Relaxed structures: Fm-3m CoSi2(111) on Fm-3m HgPo(100)

5 cells of CoSi2(111) on 3 of HgPo(100), with [1-21] along [001]; the film is strained by −0.5% and −4.3% in the plane and +2.2% along its normal. The learned potential PET-MAD placed the film on the substrate, for up to three pairs of terminations. DFT then relaxed up to 6 Å on each side of the interface, with the rest of the substrate held and the rest of the film rigid, and the same atoms of each slab alone.

The interface (20 Co, 12 Hg, 12 Po and 40 Si atoms), relaxed in r2SCAN+rVV10:
84
Lattice="4.3998 4.3998 0 -8.7996 4.3998 0 0 0 35.84" pbc="T T F"
Hg -2.205 2.192 6.646
Po -4.407 4.396 6.594
Po -0.007 4.396 6.594
Po 4.393 4.396 6.594
Hg -6.604 6.592 6.646
Hg -2.205 6.592 6.646
Po -2.184 2.201 9.825
Hg -8.782 4.401 9.768
Hg -4.382 4.401 9.768
Hg 0.018 4.401 9.768
Po -6.584 6.601 9.825
Po -2.184 6.601 9.825
Hg -2.202 2.006 12.699
Hg -6.568 6.483 12.792
Hg -2.283 6.552 12.792
Po -0.165 4.208 12.857
Po -4.451 4.491 13.692
Po -4.25 8.708 13.678
Hg 1.041 5.464 15.096
Po -1.598 2.791 16.493
Po 1.943 2.955 16.479
Hg -8.181 4.295 16.519
Hg -4.511 5.006 16.518
Po -1.459 6.33 16.476
Si 0.147 1.85 18.598
Si -6.028 3.676 18.607
Si -2.527 4.523 18.599
Si 1.009 5.386 18.621
Si -5.104 7.149 18.601
Co -1.902 2.472 19.132
Co 1.614 3.363 19.138
Co -1.016 5.994 19.129
Co -8.056 4.247 19.192
Co -4.532 5.123 19.191
Si -3.95 3.078 20.066
Si -0.427 3.954 20.062
Si 3.098 4.83 20.07
Si -6.569 5.737 20.084
Si -3.046 6.612 20.083
Si -1.907 2.477 21.524
Si 1.616 3.363 21.529
Si -8.062 4.244 21.541
Si -4.543 5.123 21.539
Si -1.024 6.001 21.525
Co -3.932 3.086 22.324
Co -0.416 3.968 22.317
Co 3.104 4.85 22.328
Co -6.571 5.736 22.34
Co -3.046 6.609 22.339
Si 0.193 1.937 23.207
Si -5.957 3.699 23.203
Si -2.442 4.571 23.208
Si 1.073 5.453 23.209
Si -5.079 7.221 23.204
Si -3.925 3.098 24.667
Si -0.405 3.978 24.667
Si 3.115 4.858 24.667
Si -6.565 5.738 24.667
Si -3.045 6.617 24.667
Co 0.203 1.946 25.495
Co -5.957 3.706 25.495
Co -2.437 4.586 25.495
Co 1.083 5.466 25.495
Co -5.077 7.226 25.495
Si -1.828 2.554 26.32
Si 1.692 3.434 26.32
Si -7.988 4.314 26.32
Si -4.468 5.194 26.32
Si -0.948 6.073 26.32
Si 0.206 1.947 27.792
Si -5.954 3.707 27.792
Si -2.434 4.587 27.792
Si 1.086 5.467 27.792
Si -5.074 7.227 27.792
Co -1.831 2.549 28.632
Co 1.689 3.429 28.632
Co -7.991 4.309 28.632
Co -4.471 5.189 28.632
Co -0.951 6.069 28.632
Si -3.866 3.157 29.296
Si -0.346 4.037 29.296
Si 3.174 4.917 29.296
Si -6.505 5.797 29.296
Si -2.986 6.677 29.296

The strained slab of Fm-3m CoSi2(111) alone (20 Co and 40 Si atoms), relaxed in r2SCAN+rVV10:
60
Lattice="4.3998 4.3998 0 -8.7996 4.3998 0 0 0 24" pbc="T T F"
Si 0.115 1.833 6.551
Si -6.045 3.592 6.551
Si -2.525 4.473 6.551
Si 0.995 5.352 6.551
Si -5.165 7.112 6.551
Co -1.914 2.44 7.289
Co 1.606 3.32 7.289
Co -8.074 4.2 7.289
Co -4.554 5.08 7.289
Co -1.034 5.96 7.289
Si -3.946 3.049 8.122
Si -0.426 3.928 8.122
Si 3.094 4.808 8.122
Si -6.586 5.689 8.122
Si -3.066 6.568 8.122
Si -1.919 2.447 9.593
Si 1.601 3.327 9.593
Si -8.079 4.207 9.593
Si -4.559 5.087 9.593
Si -1.039 5.967 9.593
Co -3.947 3.053 10.432
Co -0.427 3.933 10.432
Co 3.093 4.813 10.432
Co -6.587 5.693 10.432
Co -3.067 6.573 10.432
Si 0.183 1.903 11.251
Si -5.976 3.663 11.251
Si -2.456 4.542 11.251
Si 1.063 5.422 11.251
Si -5.096 7.182 11.251
Si -3.934 3.079 12.733
Si -0.414 3.959 12.733
Si 3.105 4.839 12.733
Si -6.574 5.719 12.733
Si -3.054 6.599 12.733
Co 0.194 1.927 13.561
Co -5.966 3.687 13.561
Co -2.446 4.567 13.561
Co 1.074 5.447 13.561
Co -5.086 7.207 13.561
Si -1.838 2.535 14.386
Si 1.682 3.415 14.386
Si -7.997 4.295 14.386
Si -4.477 5.175 14.386
Si -0.958 6.055 14.386
Si 0.196 1.928 15.858
Si -5.963 3.688 15.858
Si -2.444 4.568 15.858
Si 1.076 5.448 15.858
Si -5.083 7.208 15.858
Co -1.84 2.53 16.699
Co 1.68 3.41 16.699
Co -8 4.29 16.699
Co -4.48 5.17 16.699
Co -0.96 6.05 16.699
Si -3.875 3.138 17.362
Si -0.355 4.018 17.362
Si 3.165 4.898 17.362
Si -6.515 5.778 17.362
Si -2.995 6.658 17.362
